Relaxed point defects in CdAlInO4 (P4122)

Each is one defect in a periodic cell, named by the atoms that it adds and removes. Nearby atoms may have rearranged, and its site needn't be the most stable one. Unless it was free, the lattice is the bulk crystal's, which may come from another functional.

O in place of one Al atom (Al15Cd16In16O65, charge +2, atomic moments summing to 2.6 μB), loosely relaxed in r2SCAN:
112
Lattice="6.2382 6.2382 -8.6629 6.2382 -6.2382 -8.6629 -6.2382 6.2382 -8.6629" pbc="T T T"
Al 4.808 6.203 -23.682
O 6.123 4.837 -23.508
O 4.811 6.102 -21.82
O 4.808 3.46 -21.629
O 7.642 3.461 -21.63
Al 6.234 4.8 -21.601
O 6.343 4.839 -19.704
In 7.632 3.122 -19.474
O 2.751 4.848 -19.492
O 2.763 7.65 -19.498
O 6.348 1.384 -19.238
Cd 4.623 4.663 -18.403
O 1.385 6.375 -17.581
O 1.618 2.916 -17.35
O 1.401 9.018 -17.358
Al 6.236 1.414 -17.326
In 3.134 1.455 -17.317
In 9.338 1.456 -17.333
O 4.855 2.779 -17.329
O 7.617 2.779 -17.321
In 3.12 7.655 -17.34
O 4.813 0.115 -17.092
O 4.834 6.358 -17.089
O 11.308 -0.053 -17.042
Cd 1.607 4.737 -16.211
Cd 1.578 10.742 -16.107
O 6.123 1.385 -15.413
O -0.097 7.652 -15.397
O 3.461 -1.398 -15.155
O 9.723 -1.403 -15.158
Al 4.821 -0.002 -15.163
O 9.732 1.336 -15.234
O 3.466 1.4 -15.187
In -1.394 3.14 -15.205
In 4.84 3.123 -15.176
O 3.484 4.834 -15.152
Al 4.822 6.243 -15.179
Al -1.409 6.256 -15.153
O 3.46 7.654 -15.173
In -1.414 9.345 -15.132
O -0.179 1.364 -15.037
O 6.122 -1.396 -14.922
O 6.131 4.838 -14.947
O -0.102 4.857 -14.912
Cd 7.844 1.572 -14.113
Cd 1.592 7.82 -14.06
Cd 1.701 1.596 -13.985
O 4.85 6.119 -13.261
O 4.83 -0.109 -13.248
O -1.394 6.128 -13.226
Al 6.239 4.8 -13.05
O 4.819 -2.756 -13.011
O 7.628 -2.772 -12.969
In 3.113 -1.408 -12.983
Al 6.226 -1.41 -13.001
In 9.326 -1.441 -12.969
O -1.393 3.466 -13.022
O 1.416 3.482 -12.977
O 4.832 3.461 -13.02
O 7.666 3.46 -13.022
In -3.091 4.798 -13.021
Al 0.009 4.828 -12.988
In 3.123 4.829 -13.006
O 7.628 -0.11 -12.764
O 1.384 -0.12 -12.726
O 1.406 6.127 -12.74
Cd 4.535 7.835 -12.003
Cd -1.583 1.619 -11.88
Cd 4.643 1.582 -11.927
Cd -1.61 7.81 -11.877
O 6.337 -1.379 -11.077
O 0.113 4.841 -11.066
O 6.351 4.836 -11.143
In 7.651 3.106 -10.857
In 7.628 -3.097 -10.786
O 2.75 -1.405 -10.836
Al 1.414 0.006 -10.809
Al 7.645 0.018 -10.836
O 2.776 1.416 -10.816
In 1.407 3.119 -10.817
O -3.487 4.836 -10.831
O 2.773 4.84 -10.834
Al 1.411 6.236 -10.825
O -3.498 7.577 -10.755
O 2.768 7.637 -10.801
O 0.115 1.399 -10.577
O 6.333 1.414 -10.592
Cd 4.657 4.501 -9.883
Cd 4.628 -1.501 -9.778
Cd -1.59 4.645 -9.75
O 1.401 0.12 -8.898
O -5.067 6.186 -8.949
O 1.421 6.353 -8.896
O 6.235 -5.466 -8.663
Al -0.002 1.417 -8.663
In 3.116 1.416 -8.651
Al 6.236 1.431 -8.663
O -1.413 2.775 -8.663
O 1.41 2.774 -8.662
O 4.616 -3.324 -8.641
O 4.834 2.78 -8.63
O 4.85 0.136 -8.408
Cd 1.611 -1.575 -7.585
Cd 1.586 4.646 -7.574
O -0.12 1.4 -6.748
O 3.485 -1.39 -6.498
O 3.473 1.411 -6.491
In -1.41 3.122 -6.509
Cd 1.58 1.618 -5.444
O 1.423 -0.136 -4.169
Al 1.428 -0.035 -2.306
O 0.175 1.364 -2.289

O in place of one Al atom (Al15Cd16In16O65, charge -2, atomic moments summing to 0.9 μB), loosely relaxed in r2SCAN:
112
Lattice="6.2382 6.2382 -8.6629 6.2382 -6.2382 -8.6629 -6.2382 6.2382 -8.6629" pbc="T T T"
Al 4.683 6.152 -23.818
O 6.066 4.818 -23.563
O 4.799 6.101 -21.898
O 4.816 3.451 -21.663
O 7.605 3.46 -21.636
Al 6.182 4.802 -21.634
Cd 4.622 7.827 -20.615
O 6.282 4.824 -19.704
O 2.768 4.956 -19.576
In 7.622 3.111 -19.465
O 2.753 7.686 -19.501
Cd 4.494 4.553 -18.353
O 1.373 6.391 -17.588
O 2.184 3.225 -17.539
In 9.436 1.39 -17.372
In 3.125 1.394 -17.344
Al 6.275 1.383 -17.315
O 4.962 2.725 -17.303
O 7.67 2.719 -17.335
In 3.103 7.663 -17.345
O 1.386 9.025 -17.341
O 4.878 0.082 -17.064
O 4.816 6.342 -17.103
O 10.818 -0.086 -16.943
O 0.662 1.517 -16.302
Cd 7.838 4.607 -16.297
Cd 1.566 4.71 -16.205
Cd 1.515 10.918 -16.225
O 6.146 1.356 -15.386
O -0.12 7.641 -15.407
Al 4.823 -0.013 -15.158
O 3.518 1.396 -15.159
In -1.489 3.15 -15.235
In 4.847 3.116 -15.194
Al 4.819 6.235 -15.176
Al -1.438 6.255 -15.176
O 3.445 7.644 -15.181
In -1.449 9.337 -15.158
O 9.606 -1.498 -15.059
O 3.434 -1.417 -15.143
O -0.132 1.338 -15.111
O 9.713 1.399 -15.108
O 3.488 4.847 -15.141
O 6.138 4.842 -14.954
O 6.101 -1.417 -14.91
O -0.133 4.839 -14.947
Cd 7.833 1.586 -14.082
Cd 1.576 7.835 -14.072
Cd 1.771 1.587 -13.941
O -1.372 6.121 -13.269
O 4.86 6.134 -13.261
O 4.801 -0.127 -13.226
O -1.389 3.449 -13.068
O 4.792 -2.773 -13.001
O 7.602 -2.754 -12.984
In 3.085 -1.44 -12.996
Al 6.213 -1.424 -12.982
In 9.308 -1.432 -12.965
O 1.42 3.48 -13.004
O 4.832 3.468 -13.03
O 7.63 3.456 -13.023
Al -0.005 4.808 -13.024
In 3.141 4.846 -13.001
Al 6.257 4.824 -13.035
O 7.568 -0.09 -12.766
O 1.392 6.111 -12.779
O 1.345 -0.137 -12.742
Cd 4.647 1.601 -11.933
Cd -1.55 7.807 -11.933
O 6.339 -1.377 -11.072
O 0.098 4.829 -11.096
O 6.366 4.849 -11.125
O -3.413 4.76 -10.952
O 2.709 -1.393 -10.851
Al 7.637 0.024 -10.854
O 2.776 4.818 -10.861
O -3.394 7.617 -10.895
O 2.758 7.631 -10.874
In 7.645 -3.132 -10.792
Al 1.358 -0.019 -10.827
O 2.744 1.406 -10.849
In 1.397 3.128 -10.836
In 7.649 3.144 -10.847
Al 1.423 6.229 -10.846
O 0.085 1.404 -10.602
O 6.328 1.426 -10.6
O 0.128 7.603 -10.598
Cd 4.621 -1.517 -9.805
Cd -1.628 4.675 -9.753
Cd 4.706 4.69 -9.773
O -4.524 6.144 -9.056
O 1.379 0.118 -8.916
O 1.404 6.324 -8.935
Al -0.029 1.41 -8.677
In 3.1 1.424 -8.673
Al 6.224 1.447 -8.676
O -1.421 2.774 -8.664
O 1.383 2.768 -8.685
O 4.809 2.78 -8.665
O 4.496 -3.233 -8.601
O 4.828 0.147 -8.429
Cd 1.563 4.662 -7.593
O -0.127 1.4 -6.758
O 3.434 -1.338 -6.495
O 3.436 1.415 -6.511
In -1.44 3.115 -6.496
Cd 1.554 1.609 -5.375
In 3.129 -1.43 -4.378
O 1.43 -0.155 -4.166
Cd -1.558 1.584 -3.205
Al 1.449 0.042 -2.224
O 0.251 1.408 -2.183

O in place of one In atom (Al16Cd16In15O65, charge +1, atomic moments summing to 1.8 μB), loosely relaxed in r2SCAN:
112
Lattice="6.2382 6.2382 -8.6629 6.2382 -6.2382 -8.6629 -6.2382 6.2382 -8.6629" pbc="T T T"
Al 4.815 6.247 -23.803
O 6.139 4.86 -23.578
O 4.855 6.129 -21.894
O 4.844 3.466 -21.661
O 7.665 3.46 -21.669
In 3.127 4.825 -21.655
Al 6.242 4.804 -21.651
Cd 4.635 7.828 -20.571
O 6.37 4.825 -19.74
In 7.671 3.103 -19.499
O 2.782 4.858 -19.497
O 2.751 7.669 -19.505
Cd 4.649 4.633 -18.437
O 1.394 6.382 -17.584
In 3.126 7.657 -17.355
O 1.404 9.035 -17.365
Al 6.238 1.402 -17.349
In 9.361 1.377 -17.323
O 7.66 2.747 -17.319
O 5.001 2.799 -17.337
O 1.146 2.951 -17.349
O 5.002 0.029 -17.069
O 11.15 0.111 -17.063
O 4.834 6.338 -17.108
O 1.674 0.375 -17.001
O 2.792 1.192 -16.829
Cd 7.818 4.654 -16.262
Cd 1.561 4.731 -16.213
Cd 1.632 10.759 -16.133
O 3.217 1.264 -15.41
O 6.029 1.383 -15.368
O -0.18 1.464 -15.366
O -0.096 7.649 -15.411
In 4.792 3.124 -15.258
O 3.529 -1.457 -15.168
O 9.723 -1.397 -15.155
Al 4.898 -0.117 -15.204
O 9.676 1.397 -15.173
O 3.449 4.806 -15.176
Al 4.815 6.224 -15.19
Al -1.418 6.263 -15.153
O 3.466 7.626 -15.19
In -1.407 9.359 -15.153
In -1.482 3.154 -15.143
O 6.093 4.815 -14.972
O 6.179 -1.451 -14.91
O -0.142 4.85 -14.899
Cd 7.785 1.575 -14.096
Cd 1.598 7.806 -14.071
Cd 1.441 1.593 -13.994
O 4.818 -0.109 -13.295
O 4.823 6.105 -13.259
O -1.414 6.145 -13.227
O 4.788 3.412 -13.091
Al 6.209 4.777 -13.072
O 4.857 -2.803 -12.986
O 7.658 -2.765 -12.98
In 3.146 -1.447 -12.991
Al 6.265 -1.447 -12.984
O -1.438 3.482 -12.984
O 1.394 3.475 -12.985
O 7.633 3.458 -13.018
Al -0.027 4.839 -12.984
In 3.11 4.817 -13.001
O 1.422 -0.138 -12.761
O 7.629 -0.112 -12.758
O 1.395 6.114 -12.751
Cd 4.644 1.569 -11.922
Cd -1.619 7.832 -11.833
O 6.367 -1.413 -11.077
O 0.098 4.838 -11.065
O 6.333 4.851 -11.131
O -3.586 7.628 -11.054
In 7.624 3.127 -10.859
In 7.736 -3.145 -10.796
O 2.784 -1.42 -10.84
Al 1.428 -0.013 -10.833
Al 7.651 0.006 -10.839
O 2.769 1.402 -10.836
In 1.399 3.117 -10.822
O 2.772 4.821 -10.837
O -3.545 4.889 -10.838
Al 1.422 6.225 -10.84
O 2.803 7.623 -10.816
O 0.113 1.381 -10.606
O 6.335 1.401 -10.598
O 0.146 7.619 -10.597
Cd 4.671 -1.559 -9.758
Cd -1.66 4.672 -9.785
Cd 4.661 4.657 -9.754
O 1.403 0.102 -8.924
O 1.412 6.333 -8.897
O 4.766 -3.451 -8.661
Al 0 1.397 -8.685
In 3.125 1.407 -8.674
Al 6.233 1.43 -8.672
O 1.405 2.749 -8.677
O -1.405 2.775 -8.676
O 4.833 2.783 -8.659
Al 6.188 -4.714 -8.599
O 4.85 0.121 -8.418
Cd 1.63 4.609 -7.594
O -0.103 1.366 -6.761
O 3.449 -1.379 -6.506
O 3.478 1.42 -6.519
In -1.381 3.066 -6.493
Cd 1.613 1.634 -5.435
In 3.106 -1.399 -4.361
O 1.34 -0.152 -4.243
Cd -1.519 1.545 -3.211
Al 1.431 0.048 -2.414
O 0.155 1.25 -1.783

O in place of one In atom (Al16Cd16In15O65, charge -1), loosely relaxed in r2SCAN:
112
Lattice="6.2382 6.2382 -8.6629 6.2382 -6.2382 -8.6629 -6.2382 6.2382 -8.6629" pbc="T T T"
Al 4.839 6.242 -23.838
O 6.157 4.86 -23.601
O 4.864 6.137 -21.924
O 4.866 3.486 -21.69
In 3.14 4.83 -21.658
Al 6.258 4.831 -21.651
O 7.656 3.467 -21.627
O 6.352 4.849 -19.728
In 7.661 3.128 -19.47
O 2.821 4.865 -19.503
O 2.786 7.66 -19.483
In 1.552 3.082 -19.418
O 6.339 1.413 -19.234
Cd 4.658 4.64 -18.364
O 1.408 6.382 -17.573
O 1.222 2.843 -17.364
O 1.414 9.051 -17.361
O 3.153 0.902 -17.311
In 9.322 1.35 -17.322
Al 6.209 1.535 -17.327
O 7.7 2.762 -17.321
O 4.98 2.862 -17.267
In 3.123 7.674 -17.325
O 4.46 0.135 -17.058
O 11.138 0.114 -17.1
O 4.838 6.387 -17.072
Cd 1.598 4.63 -16.283
Cd 7.763 4.656 -16.25
O 6.093 1.288 -15.471
O -0.123 1.418 -15.439
O -0.091 7.656 -15.422
O 9.723 -1.394 -15.179
O 9.703 1.385 -15.181
In -1.442 3.139 -15.192
In 4.708 3.095 -15.209
Al 4.811 6.248 -15.152
Al -1.403 6.255 -15.183
O 3.462 7.671 -15.165
In -1.4 9.367 -15.174
O 3.427 4.878 -15.138
O 3.458 -1.407 -15.046
Al 4.747 0.035 -15.006
O 6.089 -1.39 -14.91
O -0.117 4.845 -14.945
O 6.064 4.818 -14.938
O 3.618 1.427 -14.64
Cd 7.773 1.545 -14.136
Cd 1.584 1.595 -14.139
Cd 1.592 7.829 -14.064
O -1.398 6.124 -13.273
O 4.824 6.147 -13.228
O 4.908 -0.213 -13.095
O 7.662 -2.731 -13.006
O 7.622 3.417 -13.044
O -1.415 3.457 -13.048
O 1.379 3.482 -12.985
O 4.823 3.526 -12.961
Al -0.019 4.822 -13.019
In 3.101 4.839 -12.99
Al 6.211 4.793 -13.031
O 4.852 -2.826 -12.944
Al 6.276 -1.459 -12.943
In 3.137 -1.421 -12.919
O 1.397 -0.106 -12.741
O 7.663 -0.105 -12.746
O 1.368 6.134 -12.741
Cd 4.615 1.607 -11.99
Cd -1.592 1.593 -11.932
Cd -1.575 7.832 -11.899
O -3.592 7.661 -11.328
O 0.073 4.847 -11.075
O 6.419 4.849 -11.056
O 6.423 -1.438 -11.036
O -3.424 4.795 -10.981
In 7.657 3.105 -10.883
O 2.766 -1.396 -10.789
Al 1.402 0.015 -10.823
Al 7.675 -0.002 -10.828
O 2.76 1.417 -10.82
In 1.398 3.125 -10.835
O 2.746 4.843 -10.813
Al 1.378 6.237 -10.824
O 2.761 7.617 -10.811
O 0.091 1.414 -10.576
O 6.344 1.397 -10.61
Cd 4.697 -1.558 -9.766
Cd -1.643 4.65 -9.781
Cd 4.676 4.656 -9.795
O -4.225 6.296 -8.972
O 1.385 0.131 -8.902
O 1.29 6.333 -8.902
Al 6.161 -4.65 -8.671
O 4.714 -3.456 -8.687
In 3.12 1.419 -8.669
Al 6.245 1.437 -8.691
O 1.405 2.784 -8.671
O 4.836 2.789 -8.67
Al -0.002 1.438 -8.643
O -1.408 2.815 -8.628
O 4.854 0.136 -8.436
Cd -4.592 4.646 -7.537
Cd 1.564 4.646 -7.548
O -0.098 1.406 -6.719
O 3.458 -1.39 -6.558
O 3.478 1.421 -6.518
In -1.407 3.116 -6.447
Cd 1.628 1.605 -5.345
In 3.102 -1.431 -4.43
O 1.345 -0.203 -4.216
Cd -1.523 1.549 -3.16
Al 1.539 0.022 -2.312
O 0.173 1.255 -1.815

O in place of one In atom (Al16Cd16In15O65, charge -3), loosely relaxed in r2SCAN:
112
Lattice="6.2382 6.2382 -8.6629 6.2382 -6.2382 -8.6629 -6.2382 6.2382 -8.6629" pbc="T T T"
Al 4.835 6.243 -23.838
O 6.147 4.846 -23.583
O 4.873 6.136 -21.903
O 4.883 3.459 -21.657
Al 6.277 4.835 -21.655
O 7.682 3.484 -21.64
In 3.17 4.816 -21.621
O 6.368 4.861 -19.738
In 7.653 3.126 -19.475
O 2.844 4.872 -19.458
O 2.766 7.697 -19.485
In 1.546 3.076 -19.391
O 6.377 1.394 -19.235
Cd 4.69 4.613 -18.338
O 1.413 6.406 -17.563
O 1.384 9.054 -17.351
Al 6.239 1.417 -17.267
In 9.377 1.409 -17.348
O 1.248 2.817 -17.345
O 5.035 2.821 -17.296
O 7.739 2.776 -17.346
In 3.132 7.73 -17.339
O 2.58 0.053 -17.168
O 11.069 0.113 -17.096
O 4.831 6.404 -17.1
O 5.165 0.01 -16.886
Cd 1.572 4.627 -16.309
Cd 7.778 4.647 -16.259
O -0.119 1.392 -15.431
O -0.104 7.659 -15.413
O 6.238 1.458 -15.329
O 9.741 1.403 -15.16
In -1.404 3.132 -15.188
In 4.754 3.078 -15.25
O 3.424 4.864 -15.195
Al -1.42 6.258 -15.173
Al 4.796 6.254 -15.189
O 3.465 7.693 -15.181
In -1.41 9.369 -15.155
O 9.719 -1.402 -15.145
Al 4.904 0.036 -15.089
O 3.57 -1.425 -15.02
O 6.067 4.848 -14.974
O -0.124 4.867 -14.935
O 6.233 -1.424 -14.804
O 3.697 1.393 -14.673
Cd 1.657 1.557 -14.256
Cd 1.598 7.838 -14.064
Cd 7.891 1.568 -14.037
O -1.416 6.149 -13.259
O 4.78 6.138 -13.293
O 4.974 -0.2 -13.089
Al 6.179 4.805 -13.07
O 4.891 -2.803 -12.952
O -1.439 3.479 -13.043
O 1.35 3.454 -13.017
O 4.801 3.524 -13.024
O 7.615 3.461 -13.03
Al -0.04 4.833 -12.995
In 3.077 4.804 -13.042
O 7.715 -2.749 -12.935
Al 6.319 -1.46 -12.915
In 3.19 -1.39 -12.938
O 1.42 -0.096 -12.76
O 1.367 6.125 -12.764
O 7.716 -0.11 -12.7
Cd 4.615 1.62 -12.038
Cd -1.603 1.617 -11.929
Cd 4.631 7.799 -11.938
Cd -1.608 7.811 -11.794
O 6.29 4.854 -11.158
O -3.614 7.614 -11.215
O 0.046 4.859 -11.067
O 6.443 -1.415 -11.007
O -3.526 4.831 -10.959
In 7.605 3.156 -10.865
O 2.747 4.823 -10.873
O 2.759 7.646 -10.871
O 2.784 -1.382 -10.805
Al 1.419 0.026 -10.843
Al 7.688 0.014 -10.809
O 2.763 1.437 -10.832
In 1.355 3.144 -10.849
Al 1.4 6.236 -10.833
O 6.29 -4.819 -10.63
O 0.093 1.408 -10.594
O 6.332 1.416 -10.604
Cd 4.704 -1.582 -9.763
Cd 4.642 4.674 -9.781
Cd -1.815 4.929 -9.64
O -5.055 6.259 -9.101
O 1.387 0.139 -8.915
O 1.492 6.355 -8.936
Al 6.252 -4.769 -8.707
O 4.78 -3.456 -8.663
In 3.114 1.433 -8.683
Al 6.239 1.448 -8.684
Al -0.014 1.461 -8.668
O -1.403 2.846 -8.664
O 1.407 2.793 -8.683
O 4.824 2.797 -8.66
O 4.849 0.139 -8.434
Cd 1.558 4.694 -7.592
Cd -4.548 4.612 -7.462
O -0.096 1.415 -6.745
O 3.458 -1.387 -6.538
O 3.463 1.425 -6.523
In -1.353 3.154 -6.477
Cd 1.607 1.636 -5.353
In 3.082 -1.394 -4.393
O 1.304 -0.165 -4.23
Al 1.385 0.047 -2.304

O in place of one In atom (Al16Cd16In15O65, charge -2, atomic moments summing to 0.9 μB), loosely relaxed in r2SCAN:
112
Lattice="6.2382 6.2382 -8.6629 6.2382 -6.2382 -8.6629 -6.2382 6.2382 -8.6629" pbc="T T T"
Al 4.826 6.259 -23.834
O 6.134 4.862 -23.586
O 4.867 6.141 -21.906
O 4.873 3.468 -21.662
O 7.681 3.487 -21.671
Al 6.266 4.84 -21.651
In 3.162 4.824 -21.632
O 6.374 4.856 -19.745
In 7.657 3.121 -19.489
O 2.834 4.875 -19.471
O 2.772 7.689 -19.496
In 1.538 3.096 -19.396
O 6.371 1.392 -19.252
Cd 4.689 4.614 -18.364
O 1.41 6.398 -17.571
O 7.722 2.771 -17.358
O 1.202 2.857 -17.354
In 3.144 7.689 -17.355
O 1.399 9.039 -17.367
Al 6.211 1.427 -17.291
In 9.348 1.4 -17.336
O 5.027 2.84 -17.292
O 11.089 0.129 -17.095
O 4.846 6.39 -17.103
O 2.435 0.035 -16.992
O 5.047 0.056 -16.943
Cd 1.584 4.642 -16.283
Cd 7.782 4.638 -16.263
Cd 1.667 10.64 -15.994
O -0.13 1.42 -15.424
O 6.226 1.432 -15.358
O -0.1 7.672 -15.416
O 9.718 -1.392 -15.155
O 9.729 1.409 -15.16
In -1.429 3.148 -15.174
In 4.762 3.092 -15.246
O 3.437 4.873 -15.182
Al -1.413 6.263 -15.166
Al 4.811 6.251 -15.186
O 3.465 7.692 -15.195
In -1.431 9.369 -15.152
O 3.537 -1.423 -15.056
Al 4.891 0.05 -15.114
O 6.082 4.847 -14.96
O -0.124 4.868 -14.93
O 6.197 -1.42 -14.847
O 3.684 1.406 -14.702
Cd 1.644 1.568 -14.229
Cd 1.602 7.814 -14.06
Cd 7.873 1.58 -14.043
O 4.803 6.145 -13.283
O -1.403 6.153 -13.249
O 4.955 -0.204 -13.125
Al 6.198 4.81 -13.062
O 4.877 -2.809 -12.976
O 7.707 -2.749 -12.952
O -1.433 3.486 -13.027
O 1.369 3.457 -13.019
O 4.824 3.531 -13.003
O 7.641 3.475 -13.015
Al -0.02 4.829 -13.002
In 3.095 4.807 -13.031
Al 6.308 -1.461 -12.941
In 3.184 -1.392 -12.936
O 1.419 -0.098 -12.768
O 1.381 6.12 -12.763
O 7.698 -0.113 -12.716
Cd 4.628 1.612 -12.04
Cd -1.586 1.612 -11.927
Cd 4.645 7.807 -11.92
Cd -1.609 7.827 -11.813
O 0.073 4.847 -11.076
O 6.334 4.869 -11.123
O -3.601 7.622 -11.146
O 6.43 -1.415 -11.033
In 1.387 3.13 -10.858
In 7.626 3.147 -10.868
O 2.759 4.824 -10.864
O -3.503 4.859 -10.903
O 2.762 7.639 -10.863
O 2.786 -1.392 -10.816
Al 1.426 0.02 -10.848
Al 7.677 0.012 -10.82
O 2.78 1.423 -10.838
Al 1.406 6.234 -10.838
O 0.108 1.406 -10.597
O 6.335 1.418 -10.61
Cd 4.705 -1.569 -9.77
Cd 4.648 4.674 -9.78
Cd -1.686 4.837 -9.686
O -4.976 6.364 -9.035
O 1.397 0.13 -8.92
O 1.451 6.347 -8.937
Al 6.176 -4.684 -8.682
O 4.731 -3.437 -8.659
Al 0.002 1.448 -8.675
In 3.123 1.428 -8.691
Al 6.237 1.441 -8.69
O -1.404 2.825 -8.674
O 1.416 2.786 -8.689
O 4.833 2.8 -8.659
O 4.853 0.138 -8.43
Cd 1.568 4.678 -7.591
O -0.092 1.411 -6.753
O 3.455 -1.374 -6.523
O 3.466 1.422 -6.528
In -1.351 3.137 -6.49
Cd 1.604 1.641 -5.384
In 3.105 -1.386 -4.374
O 1.329 -0.153 -4.224
Al 1.406 0.048 -2.343
O 0.072 1.371 -1.918

Cd in place of one O atom (Al16Cd17In16O63, charge +2), loosely relaxed in r2SCAN:
112
Lattice="6.2382 6.2382 -8.6629 6.2382 -6.2382 -8.6629 -6.2382 6.2382 -8.6629" pbc="T T T"
Al 4.853 6.242 -23.869
O 6.164 4.86 -23.593
O 4.932 6.219 -21.892
O 4.88 3.516 -21.666
O 7.705 3.489 -21.679
Al 6.302 4.803 -21.695
In 3.164 4.855 -21.656
Cd 4.436 7.824 -20.344
O 6.42 4.893 -19.794
In 7.691 3.142 -19.507
O 2.794 4.85 -19.508
O 2.644 7.635 -19.407
O 6.365 1.433 -19.259
Cd 4.704 4.654 -18.458
In 3.172 1.428 -17.488
O 1.353 6.312 -17.549
Al 0.045 1.423 -17.369
In 9.39 1.42 -17.362
Al 6.274 1.452 -17.352
O 1.445 2.767 -17.393
O 4.853 2.776 -17.327
O 7.668 2.785 -17.341
In 3.071 7.611 -17.271
O 1.378 8.985 -17.311
O 4.859 0.125 -17.077
O 11.127 0.128 -17.098
O 4.842 6.346 -17.119
Cd 1.587 4.604 -16.229
O -0.03 1.411 -15.411
O 6.09 1.39 -15.405
O -0.117 7.625 -15.383
O 3.542 -1.357 -15.204
Al 5.064 -0.163 -15.232
O 9.745 1.42 -15.197
In 4.812 3.144 -15.172
In -1.446 3.171 -15.249
O 3.473 4.856 -15.164
Al 4.844 6.226 -15.178
O 3.493 7.647 -15.159
In -1.392 9.362 -15.16
O 9.762 -1.369 -15.135
Al -1.425 6.242 -15.141
O 6.255 -1.489 -14.957
O -0.118 4.833 -14.902
O 6.133 4.817 -14.94
Cd 2.496 1.229 -14.717
Cd 7.85 1.595 -14.103
Cd 1.603 7.831 -14.09
O 4.901 -0.112 -13.335
O 4.872 6.124 -13.261
Cd 0.33 1.712 -13.249
O -1.402 6.091 -13.219
O 4.901 -2.786 -13.053
O 7.713 -2.77 -13.002
In 3.211 -1.464 -13.01
Al 6.316 -1.451 -13.016
O -1.364 3.381 -13
O 7.645 3.442 -12.98
O 1.432 3.516 -12.954
O 4.831 3.459 -13.018
In -3.117 4.791 -12.987
Al 6.251 4.811 -13.018
Al 0.024 4.864 -12.983
In 3.145 4.853 -12.999
O 1.52 -0.074 -12.861
O 7.665 -0.106 -12.764
O 1.411 6.151 -12.751
Cd -1.543 7.842 -11.974
Cd 4.651 1.566 -11.946
O 6.358 -1.409 -11.111
O 6.341 4.846 -11.091
O 0.124 4.868 -11.06
In 7.676 -3.12 -10.87
O 2.824 -1.382 -10.878
O -3.437 7.628 -10.903
Al 1.496 0.011 -10.84
Al 7.613 -0.017 -10.813
O 2.791 1.429 -10.818
In 7.578 3.117 -10.807
In 1.487 3.193 -10.767
O -3.473 4.795 -10.839
O 2.801 4.889 -10.83
Al 1.432 6.275 -10.84
O 2.792 7.674 -10.842
O 0.143 1.428 -10.687
O 6.296 1.37 -10.567
Cd 4.687 -1.571 -9.752
Cd -1.59 4.641 -9.759
Cd 4.673 4.646 -9.735
O 1.393 0.115 -8.95
O -4.799 6.347 -8.936
O 1.41 6.372 -8.91
O 4.874 -3.469 -8.693
Al 0.002 1.402 -8.69
O -1.418 2.739 -8.698
O 1.402 2.759 -8.67
In 3.124 1.404 -8.646
Al 6.213 1.393 -8.646
O 4.82 2.771 -8.641
O 4.821 0.097 -8.395
Cd 1.593 -1.566 -7.595
Cd -4.623 4.629 -7.617
Cd 1.721 4.646 -7.639
O -0.083 1.362 -6.776
O 3.453 -1.399 -6.475
O 3.478 1.418 -6.485
In -1.365 3.07 -6.532
Cd 1.594 1.577 -5.411
O 1.41 -0.139 -4.113
Cd -1.56 1.576 -3.266
Al 1.425 -0.013 -2.208
O 0.145 1.391 -1.954
